Relaxed structures from a DFT study of the reaction BH2* → BH* + H* (decomposition of an adsorbed fragment; the group's H moves to a surface Si atom that is three or more bonds from its site, and its B atom bonds to a surface Si atom that is two bonds from its site) at the two atoms of one dimer (Si-BH2 and Si-H) on otherwise clean Si(001)-2×1, strained by −1.5% in its plane

They can include metastable forms and reference structures, such as a clean host or a free molecule. Learned potentials proposed many of the starting structures, and made any amorphous part.

A slab (BH35Si112), relaxed in r2SCAN+rVV10 with the first 64 atoms held:
148
Lattice="15.1441 0 0 0 15.1441 0 0 0 25" pbc="T T F"
H 1.893 0.771 6
H 5.679 0.771 6
H 9.465 0.771 6
H 13.251 0.771 6
H 1.893 3.015 6
H 5.679 3.015 6
H 9.465 3.015 6
H 13.251 3.015 6
H 1.893 4.557 6
H 5.679 4.557 6
H 9.465 4.557 6
H 13.251 4.557 6
H 1.893 6.801 6
H 5.679 6.801 6
H 9.465 6.801 6
H 13.251 6.801 6
H 1.893 8.343 6
H 5.679 8.343 6
H 9.465 8.343 6
H 13.251 8.343 6
H 1.893 10.587 6
H 5.679 10.587 6
H 9.465 10.587 6
H 13.251 10.587 6
H 1.893 12.129 6
H 5.679 12.129 6
H 9.465 12.129 6
H 13.251 12.129 6
H 1.893 14.373 6
H 5.679 14.373 6
H 9.465 14.373 6
H 13.251 14.373 6
Si 1.893 1.893 6.98
Si 5.679 1.893 6.98
Si 9.465 1.893 6.98
Si 13.251 1.893 6.98
Si 1.893 5.679 6.98
Si 5.679 5.679 6.98
Si 9.465 5.679 6.98
Si 13.251 5.679 6.98
Si 1.893 9.465 6.98
Si 5.679 9.465 6.98
Si 9.465 9.465 6.98
Si 13.251 9.465 6.98
Si 1.893 13.251 6.98
Si 5.679 13.251 6.98
Si 9.465 13.251 6.98
Si 13.251 13.251 6.98
Si 0 1.893 8.354
Si 3.786 1.893 8.354
Si 7.572 1.893 8.354
Si 11.358 1.893 8.354
Si 0 5.679 8.354
Si 3.786 5.679 8.354
Si 7.572 5.679 8.354
Si 11.358 5.679 8.354
Si 0 9.465 8.354
Si 3.786 9.465 8.354
Si 7.572 9.465 8.354
Si 11.358 9.465 8.354
Si 0 13.251 8.354
Si 3.786 13.251 8.354
Si 7.572 13.251 8.354
Si 11.358 13.251 8.354
Si 3.849 0 9.724
Si 7.56 0 9.728
Si 11.423 0 9.727
Si 15.125 0 9.729
Si 3.807 3.786 9.726
Si 7.514 3.786 9.728
Si 11.377 3.784 9.724
Si 15.084 3.784 9.724
Si 3.848 7.572 9.727
Si 7.542 7.572 9.719
Si 11.414 7.572 9.724
Si 15.124 7.572 9.728
Si 3.807 11.358 9.726
Si 7.514 11.359 9.728
Si 11.377 11.36 9.724
Si 15.084 11.36 9.724
Si 1.921 0 11.002
Si 9.498 0 11.009
Si 1.868 3.786 11.001
Si 9.445 3.786 11.006
Si 1.918 7.572 11.003
Si 9.478 7.572 10.989
Si 1.868 11.358 11.001
Si 9.445 11.357 11.006
Si 5.709 0 11.191
Si 13.277 0 11.202
Si 5.653 3.789 11.195
Si 13.225 3.778 11.188
Si 5.704 7.572 11.198
Si 13.271 7.572 11.192
Si 5.653 11.355 11.195
Si 13.225 11.366 11.188
Si 1.893 1.893 12.347
Si 1.892 5.677 12.347
Si 9.424 5.686 12.329
Si 1.892 9.467 12.348
Si 9.424 9.459 12.33
Si 1.894 13.251 12.347
Si 9.464 1.894 12.357
Si 9.464 13.25 12.356
Si 5.677 1.892 12.609
Si 13.247 1.895 12.624
Si 5.689 5.678 12.619
Si 13.259 5.672 12.603
Si 5.689 9.467 12.619
Si 13.258 9.472 12.602
Si 13.247 13.25 12.625
Si 5.677 13.253 12.609
Si 11.24 5.701 13.835
Si 11.24 9.445 13.835
Si 3.69 1.782 13.889
Si 11.257 1.774 13.911
Si 0.099 2.005 13.893
Si 7.661 1.999 13.893
Si 0.097 5.56 13.893
Si 7.689 5.601 13.889
Si 3.692 5.792 13.886
Si 3.693 9.354 13.885
Si 7.689 9.543 13.89
Si 0.097 9.581 13.893
Si 0.099 13.137 13.893
Si 7.662 13.144 13.892
Si 3.69 13.364 13.89
Si 11.257 13.371 13.911
Si 0.996 -0.001 14.629
Si 8.553 0 14.638
Si 10.299 3.743 14.65
Si 2.804 3.789 14.633
Si 0.985 7.571 14.627
Si 2.804 11.357 14.633
Si 10.298 11.402 14.65
Si 8.11 7.572 15.092
Si 10.62 7.573 15.104
Si 3.209 0.001 15.389
Si 10.768 0.001 15.405
Si 0.587 3.783 15.394
Si 8.093 3.793 15.382
Si 3.2 7.573 15.381
Si 0.587 11.359 15.394
Si 8.093 11.352 15.382
H 11.325 7.573 16.42
B 8.813 7.572 16.895
H 9.059 6.537 17.44
H 9.057 8.607 17.44

A slab (BH35Si112), relaxed in r2SCAN+rVV10 with the first 64 atoms held:
148
Lattice="15.1441 0 0 0 15.1441 0 0 0 25" pbc="T T F"
H 1.893 0.771 6
H 5.679 0.771 6
H 9.465 0.771 6
H 13.251 0.771 6
H 1.893 3.015 6
H 5.679 3.015 6
H 9.465 3.015 6
H 13.251 3.015 6
H 1.893 4.557 6
H 5.679 4.557 6
H 9.465 4.557 6
H 13.251 4.557 6
H 1.893 6.801 6
H 5.679 6.801 6
H 9.465 6.801 6
H 13.251 6.801 6
H 1.893 8.343 6
H 5.679 8.343 6
H 9.465 8.343 6
H 13.251 8.343 6
H 1.893 10.587 6
H 5.679 10.587 6
H 9.465 10.587 6
H 13.251 10.587 6
H 1.893 12.129 6
H 5.679 12.129 6
H 9.465 12.129 6
H 13.251 12.129 6
H 1.893 14.373 6
H 5.679 14.373 6
H 9.465 14.373 6
H 13.251 14.373 6
Si 1.893 1.893 6.98
Si 5.679 1.893 6.98
Si 9.465 1.893 6.98
Si 13.251 1.893 6.98
Si 1.893 5.679 6.98
Si 5.679 5.679 6.98
Si 9.465 5.679 6.98
Si 13.251 5.679 6.98
Si 1.893 9.465 6.98
Si 5.679 9.465 6.98
Si 9.465 9.465 6.98
Si 13.251 9.465 6.98
Si 1.893 13.251 6.98
Si 5.679 13.251 6.98
Si 9.465 13.251 6.98
Si 13.251 13.251 6.98
Si 0 1.893 8.354
Si 3.786 1.893 8.354
Si 7.572 1.893 8.354
Si 11.358 1.893 8.354
Si 0 5.679 8.354
Si 3.786 5.679 8.354
Si 7.572 5.679 8.354
Si 11.358 5.679 8.354
Si 0 9.465 8.354
Si 3.786 9.465 8.354
Si 7.572 9.465 8.354
Si 11.358 9.465 8.354
Si 0 13.251 8.354
Si 3.786 13.251 8.354
Si 7.572 13.251 8.354
Si 11.358 13.251 8.354
Si 3.806 0 9.728
Si 7.511 0 9.727
Si 11.373 0 9.728
Si 15.08 0 9.725
Si 3.845 3.784 9.723
Si 7.555 3.784 9.723
Si 11.419 3.785 9.727
Si 15.122 3.786 9.726
Si 3.804 7.572 9.727
Si 7.516 7.572 9.723
Si 11.386 7.572 9.721
Si 15.079 7.572 9.727
Si 3.845 11.36 9.723
Si 7.556 11.36 9.723
Si 11.419 11.359 9.728
Si 15.122 11.358 9.726
Si 1.865 0 11.001
Si 9.435 0 11.01
Si 1.918 3.786 11
Si 9.488 3.785 11.005
Si 1.865 7.572 11.003
Si 9.448 7.572 10.991
Si 1.918 11.358 11
Si 9.488 11.359 11.005
Si 5.654 0 11.199
Si 13.223 0 11.194
Si 5.706 3.778 11.185
Si 13.278 3.788 11.197
Si 5.659 7.572 11.19
Si 13.225 7.572 11.201
Si 5.706 11.366 11.185
Si 13.277 11.356 11.197
Si 1.897 1.893 12.346
Si 1.893 5.678 12.347
Si 9.5 5.683 12.329
Si 1.893 9.466 12.347
Si 9.499 9.462 12.328
Si 1.897 13.251 12.346
Si 9.468 1.894 12.356
Si 9.468 13.25 12.357
Si 5.685 1.894 12.62
Si 13.253 1.892 12.613
Si 5.669 5.671 12.598
Si 13.24 5.676 12.622
Si 5.669 9.473 12.598
Si 13.24 9.468 12.623
Si 5.685 13.249 12.619
Si 13.253 13.252 12.613
Si 7.681 5.694 13.837
Si 7.681 9.449 13.836
Si 0.1 1.779 13.889
Si 7.673 1.771 13.908
Si 3.691 2.007 13.891
Si 11.268 2.002 13.896
Si 3.69 5.563 13.89
Si 11.236 5.601 13.885
Si 0.094 5.789 13.887
Si 0.094 9.353 13.888
Si 11.236 9.544 13.884
Si 3.689 9.583 13.89
Si 3.691 13.139 13.892
Si 11.269 13.143 13.897
Si 0.1 13.362 13.889
Si 7.672 13.372 13.908
Si 2.801 0.001 14.632
Si 10.372 0.001 14.637
Si 0.993 3.786 14.625
Si 2.803 7.573 14.625
Si 0.994 11.356 14.625
Si 8.622 3.741 14.654
Si 8.621 11.402 14.654
Si 8.264 7.572 15.101
Si 10.732 7.573 15.051
Si 0.585 -0.001 15.387
Si 8.158 0 15.405
Si 3.207 3.785 15.393
Si 10.828 3.797 15.384
Si 0.589 7.571 15.381
Si 10.827 11.348 15.384
Si 3.207 11.361 15.393
H 11.276 7.573 16.447
B 8.78 7.572 16.972
H 8.985 6.534 17.524
H 8.983 8.611 17.524

A slab (BH37Si112), relaxed in r2SCAN+rVV10 with the first 64 atoms held:
150
Lattice="15.1441 0 0 0 15.1441 0 0 0 25" pbc="T T F"
H 1.893 0.771 6
H 5.679 0.771 6
H 9.465 0.771 6
H 13.251 0.771 6
H 1.893 3.015 6
H 5.679 3.015 6
H 9.465 3.015 6
H 13.251 3.015 6
H 1.893 4.557 6
H 5.679 4.557 6
H 9.465 4.557 6
H 13.251 4.557 6
H 1.893 6.801 6
H 5.679 6.801 6
H 9.465 6.801 6
H 13.251 6.801 6
H 1.893 8.343 6
H 5.679 8.343 6
H 9.465 8.343 6
H 13.251 8.343 6
H 1.893 10.587 6
H 5.679 10.587 6
H 9.465 10.587 6
H 13.251 10.587 6
H 1.893 12.129 6
H 5.679 12.129 6
H 9.465 12.129 6
H 13.251 12.129 6
H 1.893 14.373 6
H 5.679 14.373 6
H 9.465 14.373 6
H 13.251 14.373 6
Si 1.893 1.893 6.98
Si 5.679 1.893 6.98
Si 9.465 1.893 6.98
Si 13.251 1.893 6.98
Si 1.893 5.679 6.98
Si 5.679 5.679 6.98
Si 9.465 5.679 6.98
Si 13.251 5.679 6.98
Si 1.893 9.465 6.98
Si 5.679 9.465 6.98
Si 9.465 9.465 6.98
Si 13.251 9.465 6.98
Si 1.893 13.251 6.98
Si 5.679 13.251 6.98
Si 9.465 13.251 6.98
Si 13.251 13.251 6.98
Si 0 1.893 8.354
Si 3.786 1.893 8.354
Si 7.572 1.893 8.354
Si 11.358 1.893 8.354
Si 0 5.679 8.354
Si 3.786 5.679 8.354
Si 7.572 5.679 8.354
Si 11.358 5.679 8.354
Si 0 9.465 8.354
Si 3.786 9.465 8.354
Si 7.572 9.465 8.354
Si 11.358 9.465 8.354
Si 0 13.251 8.354
Si 3.786 13.251 8.354
Si 7.572 13.251 8.354
Si 11.358 13.251 8.354
Si 15.082 0.002 9.724
Si 3.844 3.789 9.738
Si 7.551 3.788 9.735
Si 11.392 3.792 9.743
Si 15.118 3.785 9.73
Si 3.806 7.564 9.704
Si 7.525 7.572 9.721
Si 11.391 7.563 9.715
Si 15.097 7.568 9.714
Si 3.826 11.368 9.712
Si 7.551 11.359 9.718
Si 11.419 11.366 9.714
Si 15.133 11.362 9.721
Si 3.813 15.141 9.739
Si 7.517 15.14 9.739
Si 11.359 15.138 9.743
Si 1.864 0.002 11.005
Si 1.909 3.791 11.015
Si 1.881 7.57 10.985
Si 9.462 7.551 10.99
Si 1.914 11.358 11.016
Si 9.493 11.365 10.987
Si 9.465 3.805 11.052
Si 9.427 15.112 11.056
Si 13.224 0.01 11.192
Si 5.711 3.793 11.211
Si 13.264 3.783 11.196
Si 5.649 7.55 11.157
Si 13.247 7.557 11.172
Si 5.682 11.387 11.154
Si 13.282 11.374 11.169
Si 5.666 15.133 11.22
Si 1.923 5.694 12.338
Si 1.956 9.451 12.333
Si 9.578 9.458 12.279
Si 1.889 1.893 12.357
Si 9.454 1.887 12.371
Si 9.452 5.711 12.409
Si 9.402 13.2 12.404
Si 1.889 13.256 12.359
Si 5.621 9.471 12.497
Si 5.683 1.894 12.628
Si 13.244 1.895 12.629
Si 5.672 5.695 12.633
Si 13.225 5.676 12.611
Si 13.302 9.469 12.55
Si 5.695 13.231 12.649
Si 13.267 13.258 12.602
Si 7.68 9.476 13.564
Si 0.097 5.723 13.84
Si 0.132 9.431 13.825
Si 11.332 9.463 13.81
Si 0.094 1.776 13.908
Si 7.667 1.8 13.918
Si 3.688 1.998 13.898
Si 11.251 2.008 13.913
Si 3.671 5.619 13.884
Si 11.238 5.629 13.909
Si 3.705 9.527 13.881
Si 3.69 13.144 13.896
Si 11.266 13.209 13.855
Si 0.095 13.38 13.912
Si 7.634 5.841 13.973
Si 7.66 13.2 14.001
Si 1.036 3.757 14.638
Si 1.05 11.4 14.629
Si 2.794 15.142 14.645
Si 10.33 0.022 14.662
Si 8.568 3.816 14.688
Si 0.782 7.578 15.108
Si 3.179 7.576 15.077
Si 10.743 7.598 15.073
Si 8.302 11.191 15.147
Si 10.679 11.306 15.082
Si 8.366 7.776 15.166
Si 0.576 0.007 15.412
Si 3.242 3.804 15.366
Si 10.787 3.813 15.369
Si 3.254 11.339 15.363
Si 8.128 15.112 15.367
B 7.457 9.466 15.685
H 6.268 9.448 15.84
H 0.186 7.591 16.474
H 3.702 7.577 16.475
H 11.303 7.65 16.456
H 11.271 11.299 16.451

A slab (BH35Si112), relaxed in r2SCAN+rVV10 with the first 64 atoms held:
148
Lattice="15.1441 0 0 0 15.1441 0 0 0 25" pbc="T T F"
H 1.893 0.771 6
H 5.679 0.771 6
H 9.465 0.771 6
H 13.251 0.771 6
H 1.893 3.015 6
H 5.679 3.015 6
H 9.465 3.015 6
H 13.251 3.015 6
H 1.893 4.557 6
H 5.679 4.557 6
H 9.465 4.557 6
H 13.251 4.557 6
H 1.893 6.801 6
H 5.679 6.801 6
H 9.465 6.801 6
H 13.251 6.801 6
H 1.893 8.343 6
H 5.679 8.343 6
H 9.465 8.343 6
H 13.251 8.343 6
H 1.893 10.587 6
H 5.679 10.587 6
H 9.465 10.587 6
H 13.251 10.587 6
H 1.893 12.129 6
H 5.679 12.129 6
H 9.465 12.129 6
H 13.251 12.129 6
H 1.893 14.373 6
H 5.679 14.373 6
H 9.465 14.373 6
H 13.251 14.373 6
Si 1.893 1.893 6.98
Si 5.679 1.893 6.98
Si 9.465 1.893 6.98
Si 13.251 1.893 6.98
Si 1.893 5.679 6.98
Si 5.679 5.679 6.98
Si 9.465 5.679 6.98
Si 13.251 5.679 6.98
Si 1.893 9.465 6.98
Si 5.679 9.465 6.98
Si 9.465 9.465 6.98
Si 13.251 9.465 6.98
Si 1.893 13.251 6.98
Si 5.679 13.251 6.98
Si 9.465 13.251 6.98
Si 13.251 13.251 6.98
Si 0 1.893 8.354
Si 3.786 1.893 8.354
Si 7.572 1.893 8.354
Si 11.358 1.893 8.354
Si 0 5.679 8.354
Si 3.786 5.679 8.354
Si 7.572 5.679 8.354
Si 11.358 5.679 8.354
Si 0 9.465 8.354
Si 3.786 9.465 8.354
Si 7.572 9.465 8.354
Si 11.358 9.465 8.354
Si 0 13.251 8.354
Si 3.786 13.251 8.354
Si 7.572 13.251 8.354
Si 11.358 13.251 8.354
Si 15.084 0.002 9.723
Si 3.844 3.79 9.736
Si 7.55 3.788 9.732
Si 11.391 3.792 9.743
Si 15.119 3.786 9.731
Si 3.797 7.563 9.708
Si 7.519 7.572 9.718
Si 11.386 7.564 9.715
Si 15.096 7.568 9.715
Si 3.831 11.367 9.712
Si 7.56 11.36 9.724
Si 11.418 11.366 9.715
Si 15.136 11.362 9.721
Si 3.817 15.141 9.737
Si 7.518 15.141 9.736
Si 11.358 15.137 9.743
Si 1.868 0.003 11.001
Si 1.91 3.791 11.015
Si 1.872 7.571 10.999
Si 9.454 7.552 10.989
Si 1.918 11.356 11.015
Si 9.502 11.368 11.003
Si 9.462 3.806 11.05
Si 9.426 15.111 11.053
Si 13.226 0.01 11.189
Si 5.711 3.792 11.208
Si 13.263 3.781 11.194
Si 5.643 7.547 11.154
Si 13.243 7.556 11.17
Si 5.687 11.387 11.154
Si 13.283 11.374 11.168
Si 5.668 15.131 11.219
Si 1.958 9.454 12.345
Si 9.576 9.455 12.287
Si 1.892 1.891 12.353
Si 9.45 1.888 12.363
Si 1.923 5.69 12.35
Si 9.447 5.711 12.406
Si 9.406 13.207 12.421
Si 1.898 13.258 12.351
Si 5.62 9.469 12.491
Si 13.299 9.468 12.545
Si 5.684 1.893 12.625
Si 13.243 1.893 12.627
Si 5.672 5.693 12.63
Si 13.216 5.674 12.608
Si 13.278 13.26 12.599
Si 5.701 13.232 12.65
Si 7.672 9.474 13.564
Si 0.08 5.714 13.847
Si 0.117 9.433 13.834
Si 11.339 9.449 13.813
Si 0.096 1.773 13.901
Si 7.668 1.796 13.915
Si 3.691 2 13.895
Si 11.245 2.004 13.902
Si 3.677 5.613 13.888
Si 11.232 5.624 13.908
Si 3.714 9.531 13.884
Si 3.695 13.144 13.892
Si 11.289 13.219 13.866
Si 0.108 13.378 13.902
Si 7.632 5.843 13.971
Si 7.661 13.209 14.012
Si 2.802 -0.001 14.641
Si 1.034 3.755 14.637
Si 1.053 11.396 14.628
Si 10.326 0.019 14.664
Si 8.566 3.815 14.682
Si 10.651 11.307 15.017
Si 0.806 7.573 15.054
Si 3.199 7.576 15.076
Si 10.742 7.59 15.081
Si 8.365 7.775 15.168
Si 8.295 11.193 15.151
Si 0.584 0.004 15.404
Si 3.241 3.801 15.369
Si 10.784 3.805 15.364
Si 3.259 11.342 15.364
Si 8.122 15.118 15.384
B 7.454 9.465 15.68
H 6.266 9.448 15.845
H 3.708 7.576 16.478
H 11.3 7.635 16.464

A slab (BH35Si112), relaxed in r2SCAN+rVV10 with the first 64 atoms held:
148
Lattice="15.1441 0 0 0 15.1441 0 0 0 25" pbc="T T F"
H 1.893 0.771 6
H 5.679 0.771 6
H 9.465 0.771 6
H 13.251 0.771 6
H 1.893 3.015 6
H 5.679 3.015 6
H 9.465 3.015 6
H 13.251 3.015 6
H 1.893 4.557 6
H 5.679 4.557 6
H 9.465 4.557 6
H 13.251 4.557 6
H 1.893 6.801 6
H 5.679 6.801 6
H 9.465 6.801 6
H 13.251 6.801 6
H 1.893 8.343 6
H 5.679 8.343 6
H 9.465 8.343 6
H 13.251 8.343 6
H 1.893 10.587 6
H 5.679 10.587 6
H 9.465 10.587 6
H 13.251 10.587 6
H 1.893 12.129 6
H 5.679 12.129 6
H 9.465 12.129 6
H 13.251 12.129 6
H 1.893 14.373 6
H 5.679 14.373 6
H 9.465 14.373 6
H 13.251 14.373 6
Si 1.893 1.893 6.98
Si 5.679 1.893 6.98
Si 9.465 1.893 6.98
Si 13.251 1.893 6.98
Si 1.893 5.679 6.98
Si 5.679 5.679 6.98
Si 9.465 5.679 6.98
Si 13.251 5.679 6.98
Si 1.893 9.465 6.98
Si 5.679 9.465 6.98
Si 9.465 9.465 6.98
Si 13.251 9.465 6.98
Si 1.893 13.251 6.98
Si 5.679 13.251 6.98
Si 9.465 13.251 6.98
Si 13.251 13.251 6.98
Si 0 1.893 8.354
Si 3.786 1.893 8.354
Si 7.572 1.893 8.354
Si 11.358 1.893 8.354
Si 0 5.679 8.354
Si 3.786 5.679 8.354
Si 7.572 5.679 8.354
Si 11.358 5.679 8.354
Si 0 9.465 8.354
Si 3.786 9.465 8.354
Si 7.572 9.465 8.354
Si 11.358 9.465 8.354
Si 0 13.251 8.354
Si 3.786 13.251 8.354
Si 7.572 13.251 8.354
Si 11.358 13.251 8.354
Si 3.816 0.003 9.738
Si 7.518 0.004 9.739
Si 11.357 0.006 9.74
Si 3.834 3.776 9.708
Si 7.555 3.785 9.718
Si 11.424 3.78 9.716
Si 15.131 3.783 9.72
Si 3.794 7.58 9.711
Si 7.523 7.572 9.721
Si 11.39 7.581 9.715
Si 15.09 7.576 9.718
Si 3.852 11.355 9.733
Si 7.556 11.356 9.735
Si 11.397 11.35 9.745
Si 15.116 11.358 9.73
Si 15.082 15.142 9.723
Si 1.867 -0.001 10.999
Si 1.921 3.783 11.001
Si 9.497 3.779 10.987
Si 1.869 7.574 11.002
Si 9.46 7.593 10.991
Si 1.915 11.36 11
Si 9.427 0.031 11.056
Si 9.468 11.338 11.053
Si 5.667 0.011 11.221
Si 5.685 3.754 11.153
Si 13.286 3.779 11.177
Si 5.643 7.594 11.154
Si 13.239 7.586 11.18
Si 5.714 11.353 11.21
Si 13.267 11.353 11.203
Si 13.221 15.134 11.187
Si 1.888 1.89 12.347
Si 1.921 5.678 12.343
Si 9.579 5.686 12.28
Si 1.887 9.468 12.346
Si 1.889 13.251 12.347
Si 9.401 1.943 12.404
Si 9.452 9.433 12.41
Si 9.454 13.256 12.373
Si 5.626 5.674 12.492
Si 13.263 1.886 12.595
Si 13.313 5.681 12.568
Si 5.678 9.447 12.63
Si 13.235 9.463 12.628
Si 5.681 13.25 12.63
Si 13.239 13.25 12.621
Si 5.694 1.913 12.652
Si 7.681 5.665 13.567
Si 11.332 5.683 13.812
Si 0.094 1.772 13.892
Si 11.266 1.936 13.853
Si 3.683 2.008 13.889
Si 3.718 5.565 13.886
Si 0.126 5.788 13.876
Si 0.092 9.345 13.89
Si 11.238 9.512 13.911
Si 3.682 9.582 13.887
Si 3.683 13.14 13.893
Si 11.252 13.136 13.913
Si 7.667 13.347 13.92
Si 0.091 13.357 13.888
Si 7.661 1.941 14.002
Si 7.635 9.303 13.977
Si 2.79 0.003 14.631
Si 0.996 3.778 14.621
Si 2.812 7.568 14.621
Si 0.984 11.35 14.629
Si 8.569 11.33 14.688
Si 10.33 15.123 14.66
Si 10.68 3.838 15.082
Si 8.303 3.949 15.149
Si 10.739 7.545 15.078
Si 8.363 7.365 15.169
Si 8.129 0.032 15.372
Si 3.21 3.788 15.385
Si 0.598 7.562 15.383
Si 10.786 11.331 15.369
Si 3.198 11.359 15.39
Si 0.574 15.136 15.39
B 7.455 5.674 15.687
H 6.265 5.691 15.84
H 11.272 3.843 16.451
H 11.295 7.494 16.462

A slab (BH35Si112), relaxed in r2SCAN+rVV10 with the first 64 atoms held:
148
Lattice="15.1441 0 0 0 15.1441 0 0 0 25" pbc="T T F"
H 1.893 0.771 6
H 5.679 0.771 6
H 9.465 0.771 6
H 13.251 0.771 6
H 1.893 3.015 6
H 5.679 3.015 6
H 9.465 3.015 6
H 13.251 3.015 6
H 1.893 4.557 6
H 5.679 4.557 6
H 9.465 4.557 6
H 13.251 4.557 6
H 1.893 6.801 6
H 5.679 6.801 6
H 9.465 6.801 6
H 13.251 6.801 6
H 1.893 8.343 6
H 5.679 8.343 6
H 9.465 8.343 6
H 13.251 8.343 6
H 1.893 10.587 6
H 5.679 10.587 6
H 9.465 10.587 6
H 13.251 10.587 6
H 1.893 12.129 6
H 5.679 12.129 6
H 9.465 12.129 6
H 13.251 12.129 6
H 1.893 14.373 6
H 5.679 14.373 6
H 9.465 14.373 6
H 13.251 14.373 6
Si 1.893 1.893 6.98
Si 5.679 1.893 6.98
Si 9.465 1.893 6.98
Si 13.251 1.893 6.98
Si 1.893 5.679 6.98
Si 5.679 5.679 6.98
Si 9.465 5.679 6.98
Si 13.251 5.679 6.98
Si 1.893 9.465 6.98
Si 5.679 9.465 6.98
Si 9.465 9.465 6.98
Si 13.251 9.465 6.98
Si 1.893 13.251 6.98
Si 5.679 13.251 6.98
Si 9.465 13.251 6.98
Si 13.251 13.251 6.98
Si 0 1.893 8.354
Si 3.786 1.893 8.354
Si 7.572 1.893 8.354
Si 11.358 1.893 8.354
Si 0 5.679 8.354
Si 3.786 5.679 8.354
Si 7.572 5.679 8.354
Si 11.358 5.679 8.354
Si 0 9.465 8.354
Si 3.786 9.465 8.354
Si 7.572 9.465 8.354
Si 11.358 9.465 8.354
Si 0 13.251 8.354
Si 3.786 13.251 8.354
Si 7.572 13.251 8.354
Si 11.358 13.251 8.354
Si 3.818 0.002 9.727
Si 7.52 0.008 9.739
Si 11.37 0.008 9.741
Si 3.818 3.777 9.709
Si 7.538 3.787 9.718
Si 11.424 3.78 9.716
Si 15.14 3.782 9.717
Si 3.788 7.579 9.715
Si 7.512 7.57 9.723
Si 11.397 7.58 9.718
Si 15.101 7.577 9.714
Si 3.84 11.353 9.736
Si 7.547 11.356 9.74
Si 11.4 11.351 9.748
Si 15.123 11.359 9.733
Si 15.095 15.141 9.717
Si 1.913 3.795 11.021
Si 9.489 3.79 10.979
Si 1.866 7.575 11.013
Si 9.458 7.615 10.982
Si 1.911 11.346 11.02
Si 1.877 15.139 10.994
Si 9.439 0.031 11.054
Si 9.469 11.348 11.053
Si 5.664 0.001 11.211
Si 5.668 3.76 11.154
Si 13.29 3.78 11.166
Si 5.637 7.591 11.162
Si 13.252 7.597 11.173
Si 5.703 11.338 11.214
Si 13.271 11.35 11.205
Si 13.236 15.123 11.181
Si 1.887 1.883 12.335
Si 9.551 5.699 12.276
Si 1.891 13.255 12.344
Si 9.375 1.964 12.409
Si 1.929 5.685 12.359
Si 9.454 9.444 12.416
Si 1.902 9.461 12.366
Si 9.452 13.263 12.386
Si 5.57 5.67 12.507
Si 13.377 5.683 12.544
Si 5.657 1.903 12.63
Si 13.314 1.881 12.573
Si 5.635 9.438 12.647
Si 13.268 9.464 12.635
Si 5.662 13.243 12.62
Si 13.263 13.248 12.626
Si 7.638 5.653 13.563
Si 11.322 1.854 13.839
Si 11.393 5.751 13.77
Si 0.121 1.771 13.901
Si 3.667 1.998 13.887
Si 3.669 5.647 13.908
Si 0.149 5.823 13.907
Si 0.111 9.321 13.913
Si 3.642 9.492 13.911
Si 11.257 9.51 13.9
Si 3.678 13.131 13.898
Si 11.27 13.13 13.917
Si 7.645 13.332 13.91
Si 0.112 13.353 13.897
Si 7.611 1.902 13.988
Si 7.616 9.298 13.961
Si 1.005 3.797 14.61
Si 10.447 3.831 14.585
Si 1.003 11.333 14.621
Si 2.79 15.135 14.636
Si 10.271 15.09 14.643
Si 8.556 11.317 14.68
Si 3.053 7.567 15.119
Si 10.739 7.555 15.086
Si 8.191 3.917 15.175
Si 8.368 7.37 15.151
Si 3.215 3.802 15.34
Si 8.081 0.016 15.38
Si 0.624 7.571 15.433
Si 3.212 11.33 15.357
Si 10.774 11.323 15.355
Si 0.576 15.132 15.404
B 7.442 5.705 15.671
H 6.259 5.721 15.862
H 11.304 7.468 16.463
H 3.726 7.564 16.454
